Relaxed point defects in Cs4TaIn5Se12 (I-42m)

Each is one defect in a periodic cell, named by the atoms that it adds and removes. Nearby atoms may have rearranged, and its site needn't be the most stable one. Unless it was free, the lattice is the bulk crystal's, which may come from another functional.

In in place of one Se atom (Cs12In16Se35Ta3, charge -1), loosely relaxed in r2SCAN:
66
Lattice="4.4747 -4.4747 -10.0429 -4.4747 4.4747 -10.0429 17.8986 8.9493 0" pbc="T T T"
Se 1.286 1.331 -18.673
Se 16.565 7.435 -18.711
Se 5.946 3.289 -18.426
Se 12.046 5.755 -18.306
Cs 4.318 0.403 -17.27
Cs 9.011 4.367 -17.033
Cs 13.386 8.716 -16.998
In 17.803 8.881 -16.832
In 13.54 4.474 -16.616
Se 16.424 10.34 -15.208
Se 7.388 1.433 -15.137
Se 10.31 7.51 -15.107
Se 19.226 7.588 -15.099
Se 3.057 3.199 -15.039
Se 12.077 3.063 -14.899
Se 5.891 5.994 -14.934
Se 14.86 5.919 -14.817
In 4.447 4.558 -13.354
In 13.412 4.498 -13.255
In 17.793 8.986 -13.343
Cs -0.012 4.494 -13.117
Cs 4.437 0.09 -13.008
Cs 8.915 4.491 -13.012
Cs 13.4 9.092 -12.869
Cs 17.842 4.6 -12.826
Se 10.374 1.418 -11.878
Se 7.534 -1.35 -11.728
Se 1.364 1.429 -11.73
Se -3.152 3.387 -11.704
Se 10.295 10.413 -11.707
Se 7.602 7.535 -11.645
Se 5.827 3.187 -11.51
Se 3.06 5.939 -11.53
Se 20.925 5.906 -11.497
Se 16.409 7.772 -11.505
Se 14.756 3.067 -11.407
Se 12.033 5.849 -11.396
In 8.983 0.102 -10.117
Ta 4.335 4.461 -10.073
Ta 13.376 4.428 -9.973
In 9.036 8.935 -9.975
In 0.202 0.005 -9.852
Se 2.79 2.963 -9.014
Se 19.333 6.971 -8.69
Se 14.812 5.743 -8.559
Se 11.994 3.068 -8.535
Se 7.634 1.549 -8.424
Se 5.462 5.589 -8.33
Se 10.54 7.656 -8.261
Se -0.582 1.386 -7.763
Cs 4.591 -0.053 -7.542
Cs 8.796 4.628 -7.097
Cs 13.938 8.983 -7.075
In 8.984 0.167 -6.698
In 13.383 4.447 -6.681
In 3.661 3.899 -6.607
In 18.725 8.077 -6.438
In 1.543 1.765 -5.785
Se 5.656 2.958 -5.203
Se 12.014 5.905 -5.084
Se 16.653 7.318 -4.964
In -0.08 0.432 -3.638
In 4.42 4.491 -3.445
In 13.406 4.492 -3.319
Cs 9.003 4.466 -2.955
Ta 17.807 8.965 -0.092

In in place of one Se atom (Cs12In16Se35Ta3, charge -3), loosely relaxed in r2SCAN:
66
Lattice="4.4747 -4.4747 -10.0429 -4.4747 4.4747 -10.0429 17.8986 8.9493 0" pbc="T T T"
Ta 0.116 0.105 -19.754
In 1.905 1.886 -18.687
Se 5.87 3.042 -18.627
Se 16.498 7.544 -18.64
Se 12.006 5.847 -18.367
Cs 8.837 4.501 -17.186
In 0.204 0.203 -16.832
In 13.394 4.446 -16.687
Se 2.617 2.611 -16.159
Se 7.595 1.48 -15.283
Se 5.725 5.721 -15.163
Se 10.361 7.535 -15.108
Se 19.277 7.539 -15.052
Se 16.487 10.332 -15.058
Se 11.972 3.017 -14.99
Se 14.803 5.852 -14.937
In 4.065 4.072 -13.575
In 17.866 8.925 -13.351
In 13.377 4.423 -13.344
Cs 8.794 4.485 -13.08
Cs 4.392 0.049 -13.025
Cs 0.045 4.4 -13.018
Cs 18.025 4.563 -12.817
Cs 13.502 9.075 -12.835
Se 7.592 -1.35 -11.955
Se 10.406 1.459 -11.875
Se 7.552 7.546 -11.726
Se 10.338 10.339 -11.683
Se 1.349 1.354 -11.601
Se 16.459 7.523 -11.639
Se 5.794 3.138 -11.474
Se 14.785 3.086 -11.515
Se 3.139 5.789 -11.461
Se 12.032 5.835 -11.523
Se 3.241 -2.959 -11.287
Se -2.965 3.228 -11.298
In 8.979 0.031 -10.23
Ta 13.443 4.499 -10.059
Ta 4.569 4.56 -10.036
In 8.941 8.933 -10.012
In 17.838 8.902 -9.919
Se 7.515 1.389 -8.576
Se 12.079 3.132 -8.597
Se 3.191 3.178 -8.585
Se 14.793 5.853 -8.552
Se 5.988 5.978 -8.617
Se 10.325 7.528 -8.319
Se 19.188 7.502 -8.192
Se 16.444 10.255 -8.191
Cs 8.976 4.358 -7.134
Cs 4.249 0.153 -7.044
Cs 0.179 4.241 -7.047
Cs 17.971 4.413 -6.952
In 8.883 -0.074 -6.9
Cs 13.364 9.023 -6.94
In 4.606 4.589 -6.833
In 13.426 4.483 -6.709
In 17.834 8.897 -6.472
Se 5.959 3.108 -5.227
Se 12.005 5.889 -5.061
Se 1.385 1.384 -4.794
Se 16.491 7.554 -4.658
In 4.537 4.538 -3.519
In 13.437 4.488 -3.34
In 0.034 0.039 -3.017
Cs 8.961 4.317 -3.028

In in place of one Se atom (Cs12In16Se35Ta3, charge +2, atomic moments summing to 0.6 μB), relaxed in r2SCAN:
66
Lattice="4.4747 -4.4747 -10.0429 -4.4747 4.4747 -10.0429 17.8986 8.9493 0" pbc="T T T"
Ta 0.053 0.053 -20.033
Se 1.415 1.412 -18.573
Se 16.567 7.614 -18.626
Se 5.857 3.062 -18.516
Se 11.992 5.815 -18.368
Cs 8.94 4.497 -17.156
Cs 13.423 8.749 -17.006
In 0.016 0.013 -16.735
In 13.381 4.43 -16.677
Se 7.305 1.054 -15.272
Se 10.353 7.543 -15.153
Se 1.435 -1.385 -15.111
Se -1.383 1.433 -15.114
Se 5.925 5.924 -15.115
Se 3.103 3.102 -15.016
Se 11.978 3.028 -14.907
Se 14.799 5.848 -14.921
In 4.552 4.55 -13.462
In 17.867 8.919 -13.37
In 13.402 4.455 -13.297
Cs 9.02 4.629 -13.055
Cs 4.286 0.188 -12.9
Cs 0.187 4.286 -12.904
Cs 17.922 4.482 -12.884
Cs 13.432 8.976 -12.886
Se 7.549 -1.399 -11.939
Se 10.405 1.453 -11.839
Se 7.533 7.536 -11.73
Se 16.457 7.508 -11.714
Se 10.336 10.336 -11.708
Se 1.337 1.339 -11.603
Se 5.936 3.193 -11.589
Se 3.191 5.938 -11.595
Se 3.213 -3.003 -11.43
Se 14.812 3.122 -11.434
Se -3.005 3.218 -11.436
Se 12.071 5.868 -11.436
Ta 4.512 4.517 -10.172
In 9.012 0.054 -10.13
Ta 13.453 4.507 -10.007
In 8.931 8.929 -10.026
In 17.812 8.862 -9.997
Se 3.068 3.074 -8.862
Se 12.059 3.113 -8.611
Se 5.835 5.841 -8.622
Se 7.544 1.375 -8.474
Se 14.814 5.867 -8.542
Se 19.172 7.432 -8.25
Se 10.291 7.513 -8.325
Se 16.38 10.222 -8.253
Cs 4.464 -0.101 -7.297
Cs -0.102 4.459 -7.293
Cs 8.963 4.461 -7.115
In 4.392 4.398 -6.97
Cs 13.225 8.949 -6.962
In 8.958 0.004 -6.77
In 17.414 8.467 -6.769
In 13.414 4.472 -6.719
Se 5.522 2.834 -5.23
Se 12.012 5.883 -5.109
In 2.477 2.479 -4.623
Se 16.501 7.554 -4.614
In 13.421 4.475 -3.353
In 4.586 4.592 -3.444
In 0.223 0.232 -3.29
Cs 9.101 4.546 -3.017

In in place of one Se atom (Cs12In16Se35Ta3, charge -2, atomic moments summing to 0.5 μB), loosely relaxed in r2SCAN:
66
Lattice="4.4747 -4.4747 -10.0429 -4.4747 4.4747 -10.0429 17.8986 8.9493 0" pbc="T T T"
Ta 0.131 0.123 -19.753
Se 5.807 2.978 -18.644
Se 16.528 7.574 -18.637
Se 12.006 5.832 -18.353
Cs 8.81 4.461 -17.206
In 0.25 0.242 -16.809
In 13.392 4.436 -16.667
Se 2.596 2.585 -16.155
Se 7.594 1.48 -15.277
Se 5.712 5.708 -15.205
Se 10.349 7.541 -15.174
Se 19.286 7.547 -15.054
Se 16.498 10.338 -15.064
Se 11.981 3.025 -14.929
Se 14.802 5.85 -14.898
In 4.064 4.069 -13.589
In 13.38 4.436 -13.315
In 17.869 8.926 -13.344
Cs 8.743 4.462 -13.094
Cs 4.385 0.05 -13.012
Cs 0.048 4.39 -13.007
Cs 18.069 4.595 -12.812
Cs 13.535 9.121 -12.828
Se 7.572 -1.372 -11.956
Se 10.402 1.451 -11.867
Se 7.56 7.553 -11.748
Se 10.336 10.336 -11.704
Se 1.35 1.353 -11.598
Se 16.46 7.523 -11.63
Se 5.771 3.11 -11.494
Se 14.79 3.091 -11.466
Se 3.113 5.77 -11.485
Se 12.034 5.846 -11.47
Se -2.932 3.264 -11.255
Se 3.271 -2.925 -11.242
In 8.967 0.016 -10.244
Ta 4.556 4.549 -10.058
Ta 13.438 4.496 -10.043
In 8.941 8.93 -10.016
In 17.843 8.906 -9.911
In 6.478 -2.492 -8.694
Se 7.456 1.33 -8.598
Se 12.059 3.112 -8.632
Se 3.189 3.178 -8.588
Se 14.801 5.86 -8.588
Se 5.98 5.971 -8.649
Se 10.317 7.524 -8.307
Se 19.191 7.505 -8.18
Se 16.448 10.258 -8.18
Cs 8.937 4.329 -7.154
Cs 4.228 0.179 -7.011
Cs 0.199 4.227 -7.007
In 8.856 -0.098 -6.917
Cs 18.01 4.389 -6.944
Cs 13.341 9.062 -6.933
In 4.605 4.596 -6.839
In 13.418 4.475 -6.744
In 17.847 8.909 -6.458
Se 5.957 3.11 -5.228
Se 12.009 5.876 -5.128
Se 1.403 1.405 -4.784
Se 16.513 7.578 -4.619
In 4.529 4.527 -3.516
In 13.437 4.49 -3.369
In 0.062 0.073 -3.005
Cs 8.94 4.266 -3.046

In in place of one Cs atom (Cs11In16Se36Ta3, charge +2), relaxed in r2SCAN:
66
Lattice="4.4747 -4.4747 -10.0429 -4.4747 4.4747 -10.0429 17.8986 8.9493 0" pbc="T T T"
Se 1.474 1.315 -18.893
Se 16.596 7.504 -18.714
Se 11.927 5.859 -18.354
Se 5.53 3.205 -18.282
Cs 8.821 4.458 -17.108
In 0.237 -0.176 -16.984
In 13.352 4.477 -16.691
In 4.083 4.291 -16.483
Se -0.844 1.79 -15.641
Se 1.651 -1.359 -15.264
Se 7.436 1.401 -15.144
Se 10.337 7.561 -15.142
Se 11.954 3.064 -14.907
Se 5.433 5.923 -14.936
Se 14.789 5.905 -14.947
Se 3.027 2.811 -14.675
In 0.494 0.347 -13.604
In 8.757 0.069 -13.284
In 13.388 4.475 -13.333
In 4.356 4.423 -13.147
Cs 17.793 4.493 -13.067
Cs 4.566 -0.011 -13.029
Cs 8.865 4.598 -13.038
Cs 13.321 8.857 -12.908
Se 16.842 7.932 -12.036
Se 7.364 -1.626 -11.807
Se 1.688 1.74 -11.79
Se 7.423 7.654 -11.79
Se 10.282 10.414 -11.728
Se -3.021 3.02 -11.551
Se 20.994 5.704 -11.637
Se 14.77 3.075 -11.493
Se 5.892 3.125 -11.392
Se 12.007 5.803 -11.441
Se 9.68 1.507 -11.33
Se 2.974 5.706 -11.235
In 0.282 0.281 -10.231
In 8.845 8.988 -10.056
Ta 13.415 4.441 -10.038
In 8.381 -0.24 -9.927
Ta 4.479 4.38 -9.884
Se 14.847 5.809 -8.652
Se 12.032 3.106 -8.583
Se 1.962 -1.184 -8.499
Se 5.824 5.821 -8.491
Se -1.177 1.203 -8.352
Se 3.273 2.89 -8.416
Se 10.272 7.607 -8.363
Se 6.452 0.624 -8.013
In 4.481 -1.07 -7.67
Cs 0.178 4.385 -7.171
Cs 17.929 4.385 -7.123
Cs 13.451 8.844 -7.142
Cs 8.963 4.571 -6.899
In 13.449 4.482 -6.753
In 0.361 -0.016 -6.695
In 4.494 4.445 -6.6
Se 12.048 5.95 -5.188
Se 16.828 7.414 -5.087
Se 1.566 1.453 -4.925
Se 5.937 3.265 -4.858
In 0.148 -0.046 -3.408
In 13.372 4.536 -3.386
Cs 4.586 0.177 -3.289
Cs 8.601 4.524 -2.563
Ta 17.904 8.843 -0.17

In in place of one Cs atom (Cs11In16Se36Ta3, charge +1, atomic moments summing to 0.6 μB), relaxed in r2SCAN:
66
Lattice="4.4747 -4.4747 -10.0429 -4.4747 4.4747 -10.0429 17.8986 8.9493 0" pbc="T T T"
Se 1.423 1.435 -18.809
Se 16.649 7.532 -18.759
Se 5.683 3.202 -18.305
Se 11.958 5.884 -18.35
Cs 8.871 4.461 -17.065
In 0.19 -0.083 -16.952
In 13.354 4.475 -16.684
In 4.206 4.332 -16.531
Se -1.095 1.598 -15.478
Se 1.56 -1.39 -15.263
Se 7.472 1.386 -15.155
Se 10.346 7.569 -15.139
Se 14.797 5.894 -14.95
Se 11.951 3.071 -14.901
Se 5.56 5.888 -14.882
Se 3.037 2.834 -14.761
In 0.249 0.185 -13.571
In 8.822 0.067 -13.303
In 13.39 4.485 -13.331
In 4.362 4.375 -13.182
Cs 17.857 4.471 -13.104
Cs 4.528 -0.046 -13.035
Cs 8.857 4.6 -13.007
Cs 13.371 8.913 -12.949
Se 16.715 7.732 -11.919
Se 7.449 -1.557 -11.781
Se 1.545 1.604 -11.835
Se 7.427 7.661 -11.775
Se 10.296 10.389 -11.727
Se -2.966 3.098 -11.56
Se 21.02 5.738 -11.62
Se 14.779 3.085 -11.5
Se 9.873 1.52 -11.428
Se 5.883 3.067 -11.402
Se 12.035 5.835 -11.439
Se 2.972 5.643 -11.265
In 0.195 0.155 -10.191
Ta 13.435 4.456 -10.04
In 8.859 8.986 -10.045
In 8.536 -0.14 -9.926
Ta 4.474 4.329 -9.903
Se 12.058 3.111 -8.588
Se 14.861 5.816 -8.644
Se 1.762 -1.259 -8.477
Se 5.804 5.797 -8.522
Se -1.265 1.277 -8.386
Se 3.262 2.853 -8.424
Se 10.248 7.572 -8.35
Se 6.812 0.863 -8.103
In 4.4 -0.758 -7.479
Cs 0.133 4.424 -7.175
Cs 13.438 8.882 -7.157
Cs 18.001 4.442 -7.136
Cs 8.929 4.474 -6.94
In 13.462 4.491 -6.752
In 0.221 -0.004 -6.723
In 4.495 4.409 -6.619
Se 12.035 5.938 -5.19
Se 1.519 1.438 -4.969
Se 16.711 7.453 -5.05
Se 5.956 3.219 -4.898
In 0.132 -0.04 -3.405
In 13.372 4.536 -3.385
Cs 4.549 0.122 -3.31
Cs 8.63 4.487 -2.597
Ta 0.072 -0.027 -0.141

In in place of one Ta atom (Cs12In16Se36Ta2, charge -2), relaxed in r2SCAN:
66
Lattice="4.4747 -4.4747 -10.0429 -4.4747 4.4747 -10.0429 17.8986 8.9493 0" pbc="T T T"
In 17.897 8.943 -20.061
Se 1.421 1.41 -18.397
Se 5.886 3.099 -18.377
Se 12.017 5.851 -18.378
Se 16.485 7.53 -18.391
Cs 8.95 4.474 -17.084
In 0.007 -0.003 -16.734
In 4.456 4.453 -16.697
In 13.445 4.495 -16.697
Se 7.578 1.443 -15.188
Se 10.323 7.508 -15.188
Se -1.415 1.414 -15.055
Se 1.419 -1.422 -15.05
Se 3.059 3.056 -14.943
Se 12.019 3.071 -14.938
Se 5.88 5.878 -14.937
Se 14.842 5.891 -14.943
In 0.001 -0.001 -13.375
In 4.457 4.456 -13.337
In 13.441 4.493 -13.336
Cs 4.42 -0.112 -13.029
Cs -0.116 4.415 -13.03
Cs 8.949 4.474 -13.015
Cs 18.014 4.536 -13.026
Cs 13.48 9.065 -13.034
Se 7.585 -1.366 -11.768
Se 10.315 10.316 -11.768
Se 3.084 -3.08 -11.695
Se 1.422 1.421 -11.712
Se 10.374 1.422 -11.734
Se 7.526 7.528 -11.735
Se 16.473 7.529 -11.715
Se 14.812 12.029 -11.702
Se 5.837 3.087 -11.478
Se 14.812 3.112 -11.48
Se 3.085 5.835 -11.479
Se 12.062 5.862 -11.477
In -0.003 0.001 -10.06
In 8.955 0.001 -10.044
Ta 4.48 4.481 -10.05
Ta 13.419 4.468 -10.05
In 8.946 8.947 -10.045
Se 3.114 3.111 -8.615
Se 12.04 3.089 -8.625
Se 14.788 5.836 -8.615
Se 5.859 5.859 -8.625
Se 1.398 -1.4 -8.395
Se -1.403 1.405 -8.397
Se 7.577 1.408 -8.336
Se 10.323 7.54 -8.336
Cs 4.434 -0.097 -7.065
Cs -0.086 4.431 -7.06
Cs 17.993 4.52 -7.061
Cs 13.471 9.038 -7.059
Cs 8.949 4.473 -7.042
In 4.477 4.476 -6.756
In 13.423 4.473 -6.757
In -0.002 0.004 -6.717
Se 5.919 3.1 -5.145
Se 11.981 5.848 -5.146
Se 1.429 1.431 -5.044
Se 16.468 7.525 -5.042
In 4.502 4.499 -3.386
In 13.398 4.45 -3.386
In -0.001 0.005 -3.35
Cs 8.949 4.474 -2.975

In in place of one Ta atom (Cs12In16Se36Ta2, charge -1, atomic moments summing to 0.6 μB), relaxed in r2SCAN:
66
Lattice="4.4747 -4.4747 -10.0429 -4.4747 4.4747 -10.0429 17.8986 8.9493 0" pbc="T T T"
In 17.895 8.943 -20.064
Se 1.42 1.398 -18.401
Se 5.873 3.091 -18.38
Se 12.028 5.859 -18.379
Se 16.481 7.539 -18.396
Cs 8.951 4.474 -17.102
In 0.003 -0.005 -16.724
In 4.456 4.452 -16.695
In 13.446 4.496 -16.695
Se 7.572 1.437 -15.189
Se 10.329 7.513 -15.188
Se 1.423 -1.417 -15.05
Se 16.481 10.362 -15.054
Se 3.052 3.052 -14.939
Se 12.025 3.075 -14.941
Se 5.875 5.875 -14.941
Se 14.849 5.896 -14.938
In 0.001 -0.001 -13.378
In 4.458 4.459 -13.335
In 13.441 4.49 -13.335
Cs 4.457 -0.081 -13.028
Cs -0.079 4.451 -13.026
Cs 8.95 4.475 -13.011
Cs 17.977 4.5 -13.022
Cs 13.441 9.032 -13.033
Se 7.579 -1.371 -11.772
Se 10.321 10.321 -11.772
Se 3.085 -3.086 -11.701
Se 1.422 1.409 -11.706
Se 10.369 1.418 -11.734
Se -3.085 3.088 -11.706
Se 7.531 7.532 -11.733
Se 16.474 7.542 -11.707
Se 5.834 3.084 -11.478
Se 14.817 3.114 -11.479
Se 3.082 5.833 -11.479
Se 12.067 5.865 -11.478
In -0.003 0.002 -10.052
Ta 4.475 4.476 -10.05
Ta 13.424 4.472 -10.05
In 8.955 0 -10.049
In 8.946 8.949 -10.048
Se 3.113 3.107 -8.607
Se 12.043 3.091 -8.632
Se 14.79 5.839 -8.608
Se 5.857 5.857 -8.632
Se 1.403 -1.395 -8.386
Se 16.491 10.351 -8.387
Se 7.566 1.391 -8.339
Se 10.334 7.556 -8.339
Cs 4.464 -0.06 -7.058
Cs -0.044 4.459 -7.054
Cs 8.95 4.474 -7.064
Cs 17.948 4.492 -7.057
Cs 13.437 9.002 -7.054
In 4.485 4.482 -6.758
In 13.416 4.465 -6.758
In -0.002 0.004 -6.706
Se 5.914 3.096 -5.146
Se 11.987 5.853 -5.146
Se 1.434 1.424 -5.041
Se 16.462 7.53 -5.042
In -0.001 0.003 -3.362
In 13.397 4.448 -3.39
In 4.503 4.502 -3.39
Cs 8.95 4.474 -2.972

One Cs vacancy (Cs23In30Se72Ta6, charge -1), relaxed in r2SCAN:
131
Lattice="13.424 4.4747 10.0429 4.4747 -13.424 -10.0429 4.4747 13.424 -10.0429" pbc="T T T"
In 8.888 0.078 -16.799
Se 10.323 -1.359 -15.218
Se 7.386 1.33 -15.164
Se 12.132 2.95 -14.925
Cs 8.94 4.473 -13.699
In 8.877 -0.008 -13.444
In 13.471 4.423 -13.338
Cs 8.959 -4.465 -13.047
Cs 13.373 0.01 -12.981
Se 10.23 1.477 -11.799
Se 7.68 7.469 -11.8
Se 7.562 -1.43 -11.726
Se 5.904 -5.845 -11.474
Se 12.053 -3.113 -11.461
Se 5.868 3.189 -11.503
Se 11.996 5.758 -11.52
Se 14.823 3.086 -11.427
In 8.938 0.036 -10.063
Ta 13.39 4.456 -10.052
In 8.973 8.901 -10.06
In 8.927 -8.928 -10.019
Ta 4.507 -4.505 -10.023
In 17.892 -0.01 -10.031
Se 5.73 -11.93 -8.599
Se 12.079 -5.867 -8.62
Se 5.86 -3.096 -8.611
Se 14.82 -3.105 -8.616
Se 12.036 3.077 -8.606
Se 20.983 3.11 -8.62
Se 5.833 5.89 -8.612
Se 14.734 5.885 -8.641
Se 10.351 -1.354 -8.361
Se 7.554 10.297 -8.366
Se 7.493 -7.614 -8.306
Se 7.525 1.384 -8.334
Se 16.503 1.382 -8.32
Se 10.381 7.554 -8.325
Se 19.356 7.627 -8.297
Cs 8.958 -4.497 -7.133
Cs 4.463 -0.018 -7.062
Cs 13.427 -0.002 -7.058
Cs 8.935 4.475 -7.143
Cs 17.877 4.522 -7.125
Cs 4.462 8.975 -7.056
Cs 13.434 8.977 -7.056
Cs 8.894 13.449 -7.118
In 4.536 -4.544 -6.753
In 13.438 -4.476 -6.752
In 4.473 4.486 -6.761
In 13.407 4.489 -6.766
In 8.925 -8.984 -6.659
In 8.94 0.001 -6.663
In 8.961 8.945 -6.666
In 17.909 8.991 -6.657
In 17.9 -0.005 -6.633
Se 3.113 -3.11 -5.16
Se 12.01 -3.069 -5.158
Se 5.893 3.076 -5.159
Se 14.824 3.086 -5.155
Se 14.837 -5.881 -5.135
Se 6.041 -5.808 -5.128
Se 3.069 5.887 -5.141
Se 11.991 5.885 -5.149
Se 14.842 12.027 -5.141
Se 12.006 14.826 -5.147
Se 10.366 -7.562 -4.905
Se 7.549 -1.415 -4.898
Se 16.504 -1.418 -4.873
Se 10.347 1.418 -4.905
Se 19.305 1.414 -4.886
Se 7.552 7.534 -4.904
Se 16.473 7.563 -4.903
Se 10.345 10.374 -4.902
Se 19.172 10.487 -4.878
In 4.566 -4.469 -3.397
In 13.415 -4.47 -3.38
In 4.49 4.475 -3.385
In 13.41 4.485 -3.392
In 13.42 13.426 -3.389
In 8.948 0.003 -3.289
In 17.923 -0.008 -3.263
In 8.952 8.949 -3.295
In 17.836 9.009 -3.29
Cs 13.418 -8.971 -2.986
Cs 8.943 -4.502 -2.955
Cs 4.478 -0.006 -3.001
Cs 13.421 0.012 -2.979
Cs 8.934 4.474 -3.004
Cs 13.414 8.962 -2.981
Cs 17.908 4.478 -2.937
Cs 17.961 13.449 -2.903
Cs 17.901 -4.469 -2.823
Se 12.05 -5.881 -1.693
Se 5.886 -3.057 -1.673
Se 14.788 -3.062 -1.708
Se 3.112 3.071 -1.712
Se 12.014 3.097 -1.704
Se 5.865 5.876 -1.697
Se 14.792 5.879 -1.701
Se 12.017 12.039 -1.706
Se 14.816 14.803 -1.695
Se 16.464 -7.561 -1.436
Se 10.324 -1.371 -1.429
Se 1.385 -1.299 -1.398
Se 16.522 1.333 -1.399
Se 7.57 1.377 -1.428
Se 10.338 7.57 -1.441
Se 16.475 10.349 -1.391
Ta 17.861 -8.898 0.018
In 13.449 -4.492 0.027
Ta 8.95 0.005 0
In 13.401 4.49 0.012
Ta 8.971 8.941 -0.001
Ta 17.896 8.979 -0.004
Se 16.635 -1.473 1.443
Se 7.572 -1.367 1.429
Se 10.333 1.376 1.427
Se 16.543 7.569 1.419
Se 12.005 -3.082 1.687
Se 5.887 3.089 1.692
Se 14.794 3.098 1.717
Se 12.013 5.886 1.722
Se 14.81 12.02 1.721
Cs 13.47 -0.035 2.955
Cs 8.939 4.462 2.994
Cs 13.441 8.943 3.042
In 8.954 0.003 3.289
In 13.401 4.483 3.407
Se 12.015 3.058 5.164
Se 14.806 5.899 5.159
In 13.394 4.498 6.778
